Relaxed structures from a DFT study of the ligand transfer F* + GeCl4 → Cl* + GeFCl3, which hands Cl to a top Al atom (originally bonded to 3 O and 3 F) on fluorinated α-Al2O3(0001), with 15.3 F per nm²

They can include metastable forms and reference structures, such as a clean host or a free molecule. Learned potentials proposed many of the starting structures, and made any amorphous part.

A slab (Al42Cl4F42GeO42), relaxed in r2SCAN+rVV10 with the first 28 atoms held:
131
Lattice="12.5758 0 0 -6.2879 10.891 0 0 0 25" pbc="T T F"
F 10.91 0.639 6
F 1.387 1.123 6.001
F 3.873 1.349 6.001
F 6.419 2.195 6.001
F 9.472 2.679 6
F -0.618 2.905 6
F 1.928 3.751 6
F 4.981 4.235 6
F 7.466 4.461 6
F -2.563 5.307 6
F 0.489 5.791 6
F 2.975 6.017 6
F 5.521 6.863 6
F -4.002 7.347 6
F -1.516 7.573 6
F 1.03 8.419 6.001
F 4.082 8.903 6
F 6.568 9.129 6
F -3.462 9.975 6
F -0.409 10.459 6
F 2.077 10.684 6
Al 5.391 1.038 6.824
Al 0.899 2.593 6.824
Al 8.984 4.149 6.824
Al 4.492 5.705 6.824
Al 0.001 7.261 6.824
Al -4.491 8.817 6.824
Al 3.594 10.373 6.824
Al 2.695 0.519 7.153
Al 10.78 2.075 7.153
Al 6.289 3.63 7.153
Al 1.797 5.186 7.153
Al -2.694 6.742 7.153
Al 5.39 8.298 7.153
Al 0.899 9.854 7.153
O 4.28 0.076 8.066
O 6.778 0.556 8.066
O 9.605 0.924 8.066
O -0.212 1.632 8.066
O 2.287 2.112 8.066
O 5.113 2.48 8.066
O 7.873 3.188 8.066
O 10.371 3.668 8.066
O 0.622 4.036 8.066
O 3.382 4.744 8.066
O 5.88 5.223 8.066
O 8.706 5.591 8.066
O -1.11 6.299 8.066
O 1.388 6.78 8.066
O 4.215 7.147 8.066
O 6.974 7.856 8.066
O -3.103 8.335 8.066
O -0.276 8.703 8.065
O 2.483 9.411 8.066
O 4.982 9.891 8.066
O -4.768 10.259 8.066
Al 0.001 0 8.882
Al 8.086 1.556 8.881
Al 3.594 3.111 8.881
Al -0.898 4.668 8.881
Al 7.187 6.224 8.881
Al 2.696 7.779 8.881
Al -1.795 9.335 8.88
Al 5.391 1.037 9.425
Al 0.899 2.593 9.426
Al 8.983 4.149 9.425
Al 4.492 5.704 9.426
Al 0.001 7.261 9.425
Al -4.491 8.817 9.426
Al 3.594 10.372 9.425
O 8.362 0.113 10.242
O 11.188 0.483 10.241
O 1.113 0.96 10.242
O 3.871 1.669 10.241
O 6.697 2.038 10.243
O 9.196 2.517 10.241
O -0.622 3.226 10.24
O 2.206 3.595 10.241
O 4.706 4.073 10.243
O 7.463 4.78 10.243
O -2.286 5.15 10.241
O 0.214 5.629 10.242
O 2.972 6.336 10.242
O 5.799 6.706 10.241
O 8.299 7.184 10.241
O -1.519 7.892 10.24
O 1.307 8.262 10.242
O 3.807 8.74 10.241
O 6.566 9.448 10.243
O -3.184 9.818 10.241
O -0.683 10.296 10.241
Al 2.696 0.519 11.161
Al 10.779 2.076 11.16
Al 6.288 3.63 11.164
Al 1.797 5.186 11.163
Al -2.694 6.742 11.161
Al 5.39 8.298 11.162
Al 0.899 9.854 11.163
Al 0 0.001 11.48
Al 8.085 1.556 11.477
Al 3.593 3.113 11.476
Al -0.898 4.668 11.476
Al 7.186 6.224 11.476
Al 2.695 7.779 11.476
Al -1.795 9.336 11.475
F 7.057 0.401 12.311
F 9.601 1.243 12.311
F -0.484 1.476 12.303
F 2.561 1.958 12.306
F 5.107 2.798 12.313
F 7.599 3.024 12.312
F -1.929 3.514 12.309
F 0.616 4.353 12.31
F 3.107 4.58 12.311
F 6.159 5.069 12.312
F 8.701 5.914 12.314
F -1.384 6.136 12.31
F 1.666 6.624 12.311
F 4.21 7.465 12.31
F 6.699 7.693 12.308
F -2.823 8.18 12.305
F -0.281 9.022 12.311
F 2.211 9.248 12.311
F 5.255 9.736 12.307
F -4.772 10.578 12.315
F -2.281 10.805 12.308
Cl -4.276 8.483 15.16
Cl 12.317 0.195 15.287
Cl 3.133 0.85 15.428
Ge -4.677 10.385 15.99
Cl -4.741 10.236 18.099

A slab (Al42Cl4F42GeO42), relaxed in r2SCAN+rVV10 with the first 28 atoms held:
131
Lattice="12.5758 0 0 -6.2879 10.891 0 0 0 25" pbc="T T F"
F 10.91 0.639 6
F 1.387 1.123 6.001
F 3.873 1.349 6.001
F 6.419 2.195 6.001
F 9.472 2.679 6
F -0.618 2.905 6
F 1.928 3.751 6
F 4.981 4.235 6
F 7.466 4.461 6
F -2.563 5.307 6
F 0.489 5.791 6
F 2.975 6.017 6
F 5.521 6.863 6
F -4.002 7.347 6
F -1.516 7.573 6
F 1.03 8.419 6.001
F 4.082 8.903 6
F 6.568 9.129 6
F -3.462 9.975 6
F -0.409 10.459 6
F 2.077 10.684 6
Al 5.391 1.038 6.824
Al 0.899 2.593 6.824
Al 8.984 4.149 6.824
Al 4.492 5.705 6.824
Al 0.001 7.261 6.824
Al -4.491 8.817 6.824
Al 3.594 10.373 6.824
Al 2.696 0.519 7.153
Al 10.78 2.075 7.153
Al 6.289 3.63 7.153
Al 1.798 5.186 7.153
Al -2.694 6.742 7.152
Al 5.391 8.298 7.153
Al 0.899 9.854 7.153
O 4.28 0.076 8.066
O 6.778 0.556 8.066
O 9.605 0.924 8.066
O -0.212 1.632 8.066
O 2.287 2.112 8.066
O 5.114 2.48 8.066
O 7.873 3.188 8.066
O 10.371 3.668 8.066
O 0.622 4.036 8.065
O 3.382 4.743 8.066
O 5.88 5.223 8.066
O 8.707 5.591 8.066
O -1.11 6.3 8.065
O 1.389 6.78 8.065
O 4.215 7.147 8.065
O 6.975 7.855 8.066
O -3.103 8.335 8.066
O -0.276 8.703 8.066
O 2.483 9.411 8.065
O 4.982 9.891 8.066
O -4.768 10.259 8.066
Al 0.001 0 8.883
Al 8.085 1.556 8.882
Al 3.594 3.111 8.882
Al -0.897 4.668 8.88
Al 7.187 6.223 8.881
Al 2.696 7.78 8.88
Al -1.796 9.336 8.88
Al 5.391 1.037 9.426
Al 0.899 2.593 9.426
Al 8.983 4.149 9.426
Al 4.492 5.704 9.425
Al 0.001 7.261 9.425
Al -4.49 8.816 9.425
Al 3.595 10.373 9.425
O 8.362 0.113 10.242
O 11.189 0.482 10.243
O 1.113 0.96 10.242
O 3.87 1.669 10.241
O 6.697 2.038 10.243
O 9.197 2.517 10.243
O -0.621 3.225 10.241
O 2.206 3.595 10.241
O 4.705 4.073 10.243
O 7.463 4.78 10.243
O -2.286 5.15 10.242
O 0.214 5.63 10.239
O 2.972 6.336 10.24
O 5.799 6.705 10.241
O 8.299 7.185 10.242
O -1.519 7.892 10.242
O 1.308 8.262 10.241
O 3.807 8.74 10.24
O 6.566 9.447 10.242
O -3.183 9.817 10.241
O -0.683 10.296 10.24
Al 2.697 0.518 11.16
Al 10.781 2.074 11.164
Al 6.288 3.63 11.164
Al 1.798 5.188 11.159
Al -2.694 6.743 11.164
Al 5.39 8.296 11.158
Al 0.9 9.854 11.162
Al 8.086 1.556 11.477
Al 3.593 3.113 11.478
Al -0.899 4.668 11.474
Al 7.187 6.224 11.477
Al 2.696 7.779 11.475
Al -1.794 9.335 11.475
Al -6.287 10.889 11.48
F 7.058 0.4 12.311
F 9.601 1.242 12.311
F -0.482 1.47 12.31
F 2.56 1.957 12.308
F 5.107 2.798 12.312
F 7.598 3.023 12.312
F -1.924 3.512 12.312
F 0.617 4.359 12.305
F 3.106 4.581 12.31
F 6.158 5.069 12.311
F 8.701 5.911 12.312
F -1.383 6.135 12.312
F 1.667 6.625 12.309
F 4.21 7.465 12.309
F 6.7 7.693 12.31
F -2.824 8.182 12.312
F -0.279 9.022 12.31
F 2.21 9.247 12.31
F 5.254 9.734 12.306
F -4.768 10.577 12.31
F -2.276 10.807 12.304
Cl 0.752 3.092 15.151
Cl 6.18 10.638 15.285
Cl 3.216 0.69 15.409
Ge 1.249 1.214 15.984
Cl 1.139 1.32 18.094

A slab (Al42Cl4F42GeO42), relaxed in r2SCAN+rVV10 with the first 28 atoms held:
131
Lattice="12.5758 0 0 -6.2879 10.891 0 0 0 25" pbc="T T F"
F 10.91 0.639 6
F 1.387 1.123 6.001
F 3.873 1.349 6.001
F 6.419 2.195 6.001
F 9.472 2.679 6
F -0.618 2.905 6
F 1.928 3.751 6
F 4.981 4.235 6
F 7.466 4.461 6
F -2.563 5.307 6
F 0.489 5.791 6
F 2.975 6.017 6
F 5.521 6.863 6
F -4.002 7.347 6
F -1.516 7.573 6
F 1.03 8.419 6.001
F 4.082 8.903 6
F 6.568 9.129 6
F -3.462 9.975 6
F -0.409 10.459 6
F 2.077 10.684 6
Al 5.391 1.038 6.824
Al 0.899 2.593 6.824
Al 8.984 4.149 6.824
Al 4.492 5.705 6.824
Al 0.001 7.261 6.824
Al -4.491 8.817 6.824
Al 3.594 10.373 6.824
Al 2.696 0.519 7.153
Al 10.78 2.075 7.152
Al 6.289 3.631 7.153
Al 1.797 5.186 7.153
Al -2.694 6.742 7.153
Al 5.39 8.298 7.152
Al 0.899 9.854 7.152
O 4.28 0.076 8.066
O 6.778 0.556 8.066
O 9.605 0.924 8.065
O -0.211 1.632 8.066
O 2.287 2.112 8.066
O 5.114 2.48 8.066
O 7.873 3.188 8.065
O 10.371 3.668 8.066
O 0.622 4.036 8.066
O 3.382 4.744 8.066
O 5.88 5.223 8.066
O 8.706 5.592 8.066
O -1.11 6.3 8.066
O 1.388 6.78 8.066
O 4.215 7.147 8.066
O 6.975 7.856 8.066
O -3.103 8.335 8.066
O -0.276 8.703 8.066
O 2.483 9.411 8.065
O 4.982 9.891 8.066
O -4.767 10.259 8.066
Al 0.001 0 8.882
Al 8.086 1.556 8.88
Al 3.594 3.112 8.881
Al -0.897 4.668 8.881
Al 7.187 6.224 8.881
Al 2.696 7.779 8.88
Al -1.796 9.335 8.881
Al 5.391 1.037 9.426
Al 0.9 2.593 9.426
Al 8.984 4.15 9.425
Al 4.492 5.705 9.425
Al 0.001 7.261 9.426
Al -4.491 8.817 9.426
Al 3.594 10.372 9.425
O 8.361 0.112 10.24
O 11.19 0.482 10.239
O 1.113 0.961 10.242
O 3.871 1.669 10.242
O 6.697 2.038 10.242
O 9.197 2.517 10.24
O -0.621 3.225 10.241
O 2.206 3.594 10.242
O 4.706 4.073 10.242
O 7.464 4.78 10.242
O -2.285 5.15 10.242
O 0.214 5.629 10.242
O 2.971 6.336 10.241
O 5.8 6.705 10.24
O 8.299 7.184 10.242
O -1.519 7.892 10.242
O 1.307 8.262 10.242
O 3.807 8.74 10.24
O 6.565 9.448 10.242
O -3.183 9.818 10.241
O -0.684 10.296 10.242
Al 2.696 0.519 11.161
Al 10.781 2.075 11.158
Al 6.289 3.63 11.163
Al 1.797 5.187 11.163
Al -2.694 6.742 11.163
Al 5.391 8.297 11.16
Al 0.899 9.854 11.163
Al 0 0 11.479
Al 8.086 1.555 11.475
Al 3.594 3.112 11.477
Al -0.898 4.667 11.477
Al 7.188 6.224 11.476
Al 2.696 7.78 11.475
Al -1.795 9.335 11.476
F 7.058 0.401 12.311
F 9.604 1.237 12.301
F -0.484 1.472 12.306
F 2.566 1.956 12.312
F 5.109 2.799 12.312
F 7.602 3.023 12.311
F -1.928 3.511 12.31
F 0.617 4.355 12.311
F 3.108 4.581 12.312
F 6.16 5.068 12.311
F 8.702 5.91 12.311
F -1.383 6.136 12.311
F 1.669 6.625 12.313
F 4.213 7.458 12.303
F 6.702 7.693 12.308
F -2.824 8.181 12.311
F -0.281 9.022 12.311
F 2.212 9.249 12.309
F 5.253 9.736 12.307
F -4.77 10.576 12.309
F -2.282 10.803 12.312
Cl 0.04 0.008 15.276
Cl 3.749 8.597 15.33
Cl 9.337 1.088 15.545
Ge 4.419 10.459 16.079
Cl 4.562 10.356 18.186
